Relaxed structures from a DFT study of Sn on Mo's site at the top of the slip by 1/2[11-1] on (112) in Mo (Im-3m)

They can include metastable forms and reference structures, such as a clean host or a free molecule. Learned potentials proposed many of the starting structures, and made any amorphous part.

A guest at one site (Mo101Sn), relaxed in r2SCAN with the slip held:
102
Lattice="0 -8.9119 0 8.1861 4.4559 0 0.6458 -2.228 22.0509" pbc="T T T"
Mo 0.91 -6.685 0.543
Mo 3.638 -6.684 0.542
Mo 0.91 -2.228 0.541
Mo 3.636 -2.228 0.542
Mo 6.367 -2.229 0.542
Mo 6.368 2.23 0.541
Mo 1.817 -4.456 1.826
Mo 4.55 -4.457 1.83
Mo 7.275 -4.457 1.826
Mo 1.82 0 1.83
Mo 4.55 0 1.824
Mo 7.276 0.001 1.827
Mo 2.73 -6.687 3.114
Mo 2.731 -2.226 3.114
Mo 5.457 -2.227 3.114
Mo 8.185 -2.229 3.112
Mo 5.457 2.228 3.116
Mo 8.184 2.231 3.112
Mo 0.909 -8.912 4.396
Mo 0.908 -4.456 4.396
Mo 3.634 -4.455 4.392
Mo 6.372 -4.456 4.413
Mo 3.641 0 4.396
Mo 6.366 -0.001 4.398
Mo 1.818 -6.678 5.681
Mo 4.549 -6.681 5.691
Mo 1.818 -2.233 5.68
Mo 4.551 -2.232 5.692
Mo 7.275 -2.239 5.677
Mo 7.276 2.239 5.678
Mo 2.725 -4.456 6.943
Mo 2.754 -0.001 6.93
Mo 8.179 0 6.938
Mo 5.414 -4.456 6.95
Mo 8.187 -4.455 6.979
Mo 5.486 0 6.961
Mo 0.901 -6.648 8.241
Mo 0.901 -2.264 8.239
Mo 6.37 -2.247 8.247
Mo 6.367 2.247 8.246
Mo 3.645 -6.703 8.266
Mo 3.645 -2.209 8.263
Mo 1.803 -4.453 9.494
Mo 4.479 -4.455 9.528
Mo 7.103 -4.462 9.528
Mo 4.748 0.005 9.523
Mo 7.316 -0.001 9.549
Sn 1.838 -8.915 9.56
Mo 7.018 -2.21 11.046
Mo 7.013 2.209 11.05
Mo 1.53 -6.614 11.051
Mo 4.313 -6.644 11.059
Mo 1.52 -2.301 11.053
Mo 4.309 -2.263 11.057
Mo 2.467 -8.91 12.326
Mo 2.474 -4.456 12.335
Mo 5.202 -4.454 12.32
Mo 7.912 -4.457 12.346
Mo 5.18 0 12.302
Mo 7.927 -0.002 12.343
Mo 0.646 -6.678 13.611
Mo 3.379 -6.68 13.616
Mo 6.1 -6.69 13.621
Mo 0.645 -2.233 13.613
Mo 3.377 -2.232 13.615
Mo 6.1 -2.223 13.619
Mo 1.559 -8.911 14.881
Mo 1.557 -4.457 14.886
Mo 4.288 -4.456 14.885
Mo 7.014 -4.454 14.877
Mo 4.279 -0.002 14.874
Mo 7.008 0 14.879
Mo 2.464 -6.685 16.169
Mo 5.195 -6.684 16.171
Mo 2.463 -2.227 16.169
Mo 5.193 -2.227 16.17
Mo 7.923 -2.23 16.17
Mo 7.923 2.229 16.17
Mo 0.645 -8.912 17.453
Mo 3.375 -8.911 17.454
Mo 0.645 -4.455 17.455
Mo 3.375 -4.456 17.456
Mo 6.105 -4.457 17.458
Mo 6.102 -0.001 17.453
Mo 1.555 -6.684 18.741
Mo 4.284 -6.684 18.74
Mo 7.013 -6.684 18.743
Mo 1.555 -2.227 18.74
Mo 4.284 -2.229 18.74
Mo 7.013 -2.228 18.742
Mo 2.465 -8.911 20.025
Mo 2.466 -4.456 20.026
Mo 5.194 -4.457 20.025
Mo 7.923 -4.456 20.025
Mo 5.194 0.001 20.025
Mo 7.92 -0.001 20.025
Mo 0.646 -6.684 21.308
Mo 3.375 -6.684 21.309
Mo 6.101 -6.683 21.308
Mo 0.647 -2.228 21.311
Mo 3.375 -2.228 21.308
Mo 6.103 -2.229 21.31

A guest at one site (Mo101Sn), relaxed in r2SCAN with the slip held:
102
Lattice="0 -8.9119 0 8.1861 4.4559 0 0.6458 -2.228 22.0509" pbc="T T T"
Mo 0.91 -6.685 0.543
Mo 3.641 -6.684 0.536
Mo 0.907 -2.228 0.539
Mo 3.641 -2.228 0.543
Mo 6.364 -2.228 0.539
Mo 6.367 2.229 0.54
Mo 1.821 -4.458 1.826
Mo 4.544 -4.457 1.824
Mo 7.277 -4.454 1.824
Mo 1.822 0.002 1.827
Mo 4.545 0.001 1.825
Mo 7.278 -0.002 1.824
Mo 2.725 -6.684 3.114
Mo 2.727 -2.229 3.109
Mo 5.468 -2.227 3.123
Mo 8.18 -2.228 3.103
Mo 5.458 2.228 3.115
Mo 8.187 2.228 3.112
Mo 0.91 -8.921 4.392
Mo 0.91 -4.447 4.392
Mo 3.643 -4.449 4.391
Mo 6.361 -4.449 4.391
Mo 3.644 -0.008 4.393
Mo 6.361 -0.006 4.39
Mo 1.832 -6.684 5.638
Mo 4.557 -6.684 5.684
Mo 1.826 -2.228 5.678
Mo 4.522 -2.227 5.682
Mo 7.285 -2.229 5.708
Mo 7.264 2.228 5.675
Mo 5.46 -4.457 6.946
Mo 8.176 -4.501 6.934
Mo 5.461 0.001 6.947
Mo 8.175 0.045 6.932
Mo 2.737 -4.474 6.969
Mo 2.736 0.018 6.967
Mo 3.648 -2.228 8.23
Mo 6.265 -2.228 8.242
Sn 0.89 -6.685 8.329
Mo 3.724 -6.683 8.257
Mo 0.92 -2.228 8.254
Mo 6.383 2.228 8.255
Mo 7.243 -4.451 9.522
Mo 7.243 -0.01 9.525
Mo 1.866 -9.008 9.572
Mo 4.543 -4.461 9.552
Mo 1.849 -4.353 9.566
Mo 4.542 0.003 9.55
Mo 1.628 -6.677 11.046
Mo 4.24 -2.227 11.02
Mo 7.024 2.23 11.032
Mo 4.31 -6.687 11.074
Mo 1.526 -2.23 11.093
Mo 6.975 -2.233 11.056
Mo 2.463 -8.9 12.33
Mo 2.465 -4.468 12.329
Mo 5.192 -4.463 12.33
Mo 7.923 -4.444 12.327
Mo 5.199 0.006 12.33
Mo 7.919 -0.011 12.327
Mo 0.652 -6.684 13.603
Mo 3.38 -6.686 13.617
Mo 6.113 -6.683 13.617
Mo 0.641 -2.228 13.627
Mo 3.369 -2.228 13.612
Mo 6.093 -2.228 13.596
Mo 1.555 -8.908 14.886
Mo 1.553 -4.458 14.885
Mo 4.286 -4.456 14.885
Mo 7.013 -4.452 14.882
Mo 4.285 0.001 14.884
Mo 7.012 -0.006 14.883
Mo 2.463 -6.683 16.166
Mo 5.197 -6.685 16.169
Mo 2.466 -2.227 16.166
Mo 5.193 -2.229 16.166
Mo 7.92 -2.227 16.161
Mo 7.922 2.228 16.169
Mo 0.645 -8.911 17.454
Mo 3.376 -8.914 17.456
Mo 0.646 -4.456 17.455
Mo 3.375 -4.456 17.454
Mo 6.103 -4.455 17.455
Mo 6.103 -0.001 17.454
Mo 1.556 -6.684 18.738
Mo 4.284 -6.684 18.739
Mo 7.011 -6.684 18.741
Mo 1.555 -2.229 18.737
Mo 4.285 -2.228 18.739
Mo 7.012 -2.227 18.74
Mo 2.465 -8.912 20.022
Mo 2.465 -4.456 20.024
Mo 5.192 -4.456 20.023
Mo 7.925 -4.456 20.024
Mo 5.191 0 20.025
Mo 7.923 0 20.023
Mo 0.646 -6.685 21.309
Mo 3.373 -6.684 21.305
Mo 6.106 -6.683 21.305
Mo 0.645 -2.227 21.308
Mo 3.372 -2.229 21.305
Mo 6.105 -2.228 21.304

A guest at one site (Mo101Sn), relaxed in r2SCAN with the slip held:
102
Lattice="0 -8.9119 0 8.1861 4.4559 0 0.6458 -2.228 22.0509" pbc="T T T"
Mo 0.91 -6.686 0.538
Mo 3.641 -6.685 0.54
Mo 0.909 -2.226 0.537
Mo 3.641 -2.227 0.54
Mo 6.363 -2.227 0.537
Mo 6.364 2.227 0.538
Mo 1.817 -4.455 1.827
Mo 4.549 -4.457 1.824
Mo 7.285 -4.456 1.835
Mo 1.814 0.001 1.812
Mo 4.546 -0.001 1.824
Mo 7.276 0 1.829
Mo 2.729 -6.675 3.103
Mo 2.73 -2.238 3.102
Mo 5.465 -2.236 3.108
Mo 8.177 -2.234 3.102
Mo 5.465 2.235 3.107
Mo 8.178 2.236 3.102
Mo 3.656 0 4.327
Mo 0.908 -8.913 4.415
Mo 0.901 -4.456 4.395
Mo 3.647 -4.456 4.394
Mo 6.338 -4.456 4.403
Mo 6.379 0 4.397
Mo 1.806 -6.622 5.65
Mo 4.556 -6.697 5.704
Mo 1.807 -2.289 5.65
Mo 4.554 -2.215 5.7
Mo 7.282 -2.223 5.683
Mo 7.281 2.222 5.683
Mo 8.107 -4.456 6.946
Mo 2.733 -4.455 6.969
Mo 5.455 -4.455 6.962
Sn 2.728 -0.002 6.972
Mo 5.532 -0.001 6.976
Mo 8.189 0 6.971
Mo 0.906 -6.694 8.242
Mo 0.896 -2.217 8.243
Mo 3.647 -6.623 8.293
Mo 3.652 -2.29 8.299
Mo 6.363 -2.226 8.267
Mo 6.365 2.226 8.27
Mo 4.601 -4.458 9.544
Mo 7.27 -4.449 9.544
Mo 4.496 0 9.525
Mo 7.339 -0.001 9.549
Mo 1.77 -8.916 9.599
Mo 1.811 -4.455 9.551
Mo 7.005 -2.239 11.049
Mo 7 2.245 11.047
Mo 1.553 -6.673 11.051
Mo 4.295 -6.701 11.052
Mo 1.567 -2.243 11.052
Mo 4.285 -2.213 11.054
Mo 2.458 -8.911 12.337
Mo 2.468 -4.458 12.332
Mo 5.185 -4.456 12.328
Mo 7.929 -4.457 12.321
Mo 5.201 0.002 12.313
Mo 7.92 0 12.322
Mo 0.643 -6.684 13.611
Mo 3.376 -6.686 13.61
Mo 6.105 -6.684 13.613
Mo 0.643 -2.229 13.61
Mo 3.377 -2.224 13.611
Mo 6.103 -2.228 13.612
Mo 1.555 -8.912 14.883
Mo 1.557 -4.455 14.88
Mo 4.287 -4.456 14.885
Mo 7.01 -4.457 14.88
Mo 4.284 0 14.885
Mo 7.012 0 14.879
Mo 2.464 -6.683 16.166
Mo 5.193 -6.684 16.165
Mo 2.463 -2.229 16.165
Mo 5.194 -2.227 16.167
Mo 7.924 -2.228 16.166
Mo 7.924 2.228 16.167
Mo 0.645 -8.911 17.454
Mo 3.375 -8.909 17.452
Mo 0.644 -4.457 17.452
Mo 3.374 -4.457 17.451
Mo 6.105 -4.457 17.453
Mo 6.104 -0.001 17.452
Mo 1.555 -6.684 18.738
Mo 4.285 -6.684 18.738
Mo 7.012 -6.684 18.737
Mo 1.557 -2.227 18.738
Mo 4.285 -2.229 18.734
Mo 7.01 -2.228 18.74
Mo 2.465 -8.913 20.023
Mo 2.464 -4.455 20.021
Mo 5.192 -4.457 20.02
Mo 7.924 -4.457 20.021
Mo 5.192 0.001 20.02
Mo 7.924 0.001 20.019
Mo 0.645 -6.683 21.305
Mo 3.374 -6.683 21.305
Mo 6.105 -6.684 21.308
Mo 0.643 -2.228 21.305
Mo 3.374 -2.229 21.31
Mo 6.106 -2.228 21.3

A guest at one site (Mo101Sn), relaxed in r2SCAN with the slip held:
102
Lattice="0 -8.9119 0 8.1861 4.4559 0 0.6458 -2.228 22.0509" pbc="T T T"
Sn 0.91 -6.683 0.543
Mo 3.711 -6.684 0.549
Mo 0.909 -2.228 0.544
Mo 3.64 -2.229 0.54
Mo 6.294 -2.228 0.54
Mo 6.365 2.229 0.551
Mo 4.542 -4.453 1.845
Mo 7.269 -4.442 1.829
Mo 4.54 -0.002 1.843
Mo 7.27 -0.013 1.83
Mo 1.833 -4.395 1.867
Mo 1.833 -0.063 1.867
Mo 2.722 -6.683 3.116
Mo 2.739 -2.227 3.131
Mo 5.445 -2.228 3.132
Mo 5.487 2.228 3.122
Mo 8.179 2.228 3.132
Mo 8.173 -2.229 3.189
Mo 0.909 -8.923 4.424
Mo 3.645 -4.464 4.421
Mo 6.36 -4.463 4.419
Mo 0.91 -4.445 4.424
Mo 3.646 0.007 4.422
Mo 6.36 0.007 4.418
Mo 1.824 -6.684 5.712
Mo 4.539 -6.684 5.691
Mo 1.823 -2.228 5.698
Mo 4.549 -2.228 5.698
Mo 7.275 -2.227 5.703
Mo 7.277 2.227 5.702
Mo 2.728 -4.459 6.973
Mo 5.46 -4.454 6.972
Mo 8.184 -4.455 6.971
Mo 2.729 0.001 6.975
Mo 5.46 -0.001 6.973
Mo 8.184 -0.001 6.97
Mo 0.908 -6.684 8.254
Mo 3.645 -6.683 8.259
Mo 0.909 -2.228 8.26
Mo 3.638 -2.228 8.262
Mo 6.366 -2.228 8.267
Mo 6.364 2.227 8.253
Mo 1.821 -8.908 9.534
Mo 1.818 -4.457 9.539
Mo 4.546 -4.458 9.537
Mo 7.276 -4.457 9.542
Mo 4.549 -0.001 9.543
Mo 7.278 0.001 9.541
Mo 1.554 -6.682 11.038
Mo 4.278 -6.682 11.041
Mo 1.559 -2.227 11.037
Mo 4.288 -2.231 11.039
Mo 7.009 -2.227 11.042
Mo 7.016 2.225 11.038
Mo 2.464 -8.914 12.309
Mo 2.464 -4.454 12.318
Mo 5.193 -4.456 12.315
Mo 7.925 -4.457 12.315
Mo 5.191 0 12.319
Mo 7.925 0.002 12.316
Mo 0.645 -6.685 13.603
Mo 3.373 -6.683 13.599
Mo 6.104 -6.683 13.599
Mo 0.645 -2.227 13.602
Mo 3.374 -2.229 13.6
Mo 6.106 -2.228 13.6
Mo 1.557 -8.912 14.873
Mo 1.554 -4.456 14.871
Mo 4.288 -4.456 14.873
Mo 7.009 -4.456 14.872
Mo 4.285 0 14.864
Mo 7.011 0 14.871
Mo 2.467 -6.685 16.158
Mo 5.19 -6.684 16.156
Mo 2.467 -2.228 16.157
Mo 5.19 -2.228 16.157
Mo 7.924 -2.23 16.156
Mo 7.923 2.231 16.154
Mo 0.64 -8.912 17.432
Mo 3.373 -8.913 17.441
Mo 0.644 -4.455 17.447
Mo 3.375 -4.456 17.443
Mo 6.104 0 17.448
Mo 6.111 -4.456 17.454
Mo 1.556 -6.674 18.721
Mo 4.291 -6.677 18.726
Mo 7.005 -6.675 18.724
Mo 1.554 -2.239 18.722
Mo 4.292 -2.235 18.727
Mo 7.006 -2.237 18.723
Mo 2.479 -8.912 19.948
Mo 2.474 -4.455 20.012
Mo 5.166 -4.456 20.023
Mo 7.926 -4.456 20.029
Mo 5.205 0 20.011
Mo 7.911 -0.001 20.015
Mo 3.383 -6.697 21.313
Mo 6.109 -6.688 21.298
Mo 0.633 -6.62 21.272
Mo 0.632 -2.29 21.273
Mo 3.381 -2.215 21.313
Mo 6.109 -2.226 21.299

A guest at one site (Mo101Sn), relaxed in r2SCAN with the slip held:
102
Lattice="0 -8.9119 0 8.1861 4.4559 0 0.6458 -2.228 22.0509" pbc="T T T"
Mo 6.359 -2.213 0.542
Mo 6.36 2.214 0.542
Mo 0.923 -6.748 0.582
Mo 3.631 -6.687 0.556
Mo 0.924 -2.166 0.58
Mo 3.632 -2.224 0.558
Mo 1.815 -4.456 1.827
Mo 4.577 -4.456 1.833
Mo 7.268 -4.456 1.845
Mo 1.829 0.001 1.842
Mo 4.536 0.001 1.846
Mo 7.262 -0.001 1.904
Mo 2.736 -6.675 3.134
Mo 2.736 -2.237 3.134
Mo 5.451 -2.236 3.133
Mo 8.185 -2.238 3.137
Mo 5.451 2.235 3.131
Mo 8.186 2.24 3.136
Mo 0.913 -8.913 4.411
Mo 0.914 -4.456 4.427
Mo 3.63 -4.455 4.404
Mo 6.366 -4.457 4.415
Mo 3.638 -0.001 4.411
Mo 6.368 0.002 4.417
Mo 1.819 -6.681 5.701
Mo 4.55 -6.685 5.701
Mo 1.819 -2.23 5.702
Mo 4.551 -2.227 5.702
Mo 7.274 -2.228 5.7
Mo 7.274 2.228 5.7
Mo 2.732 -4.457 6.97
Mo 5.454 -4.456 6.967
Mo 8.187 -4.456 6.971
Mo 2.731 0 6.971
Mo 5.456 0 6.977
Mo 8.183 0 6.969
Mo 0.908 -6.682 8.256
Mo 3.637 -6.682 8.261
Mo 0.912 -2.23 8.256
Mo 3.637 -2.231 8.261
Mo 6.367 -2.229 8.263
Mo 6.368 2.231 8.261
Mo 1.821 -8.913 9.531
Mo 1.813 -4.456 9.534
Mo 4.546 -4.457 9.537
Mo 7.276 -4.459 9.533
Mo 4.552 0.001 9.533
Mo 7.279 0.004 9.539
Mo 1.553 -6.687 11.031
Mo 4.28 -6.685 11.037
Mo 1.556 -2.225 11.037
Mo 4.285 -2.226 11.033
Mo 7.019 -2.228 11.036
Mo 7.011 2.229 11.039
Mo 2.464 -8.915 12.309
Mo 2.465 -4.455 12.308
Mo 5.194 -4.453 12.309
Mo 7.92 -4.454 12.314
Mo 5.195 -0.002 12.309
Mo 7.924 -0.002 12.314
Mo 0.649 -6.684 13.602
Mo 3.376 -6.684 13.594
Mo 6.101 -6.684 13.599
Mo 0.644 -2.228 13.6
Mo 3.377 -2.228 13.604
Mo 6.099 -2.227 13.601
Mo 1.558 -8.911 14.871
Mo 1.558 -4.456 14.87
Mo 4.281 -4.457 14.869
Mo 7.013 -4.454 14.868
Mo 4.282 0.001 14.869
Mo 7.013 -0.003 14.869
Mo 7.918 -2.228 16.144
Mo 2.464 -6.685 16.154
Mo 5.194 -6.683 16.159
Mo 2.466 -2.227 16.155
Mo 5.202 -2.229 16.167
Mo 7.919 2.229 16.16
Mo 0.646 -8.923 17.434
Mo 3.381 -8.919 17.439
Mo 0.647 -4.445 17.433
Mo 3.381 -4.448 17.438
Mo 6.096 -4.447 17.436
Mo 6.096 -0.009 17.436
Mo 1.57 -6.683 18.666
Mo 4.296 -6.685 18.725
Mo 7.002 -6.685 18.728
Mo 1.563 -2.228 18.726
Mo 4.255 -2.228 18.737
Mo 7.017 -2.228 18.743
Mo 2.472 -8.898 20.028
Mo 2.473 -4.471 20.029
Mo 5.2 -4.46 20.012
Mo 7.908 -4.518 19.99
Mo 5.2 0.003 20.014
Mo 7.908 0.064 19.988
Sn 0.646 -6.684 21.311
Mo 3.447 -6.684 21.314
Mo 6.1 -6.683 21.316
Mo 0.646 -2.228 21.311
Mo 3.378 -2.229 21.305
Mo 6.031 -2.228 21.307
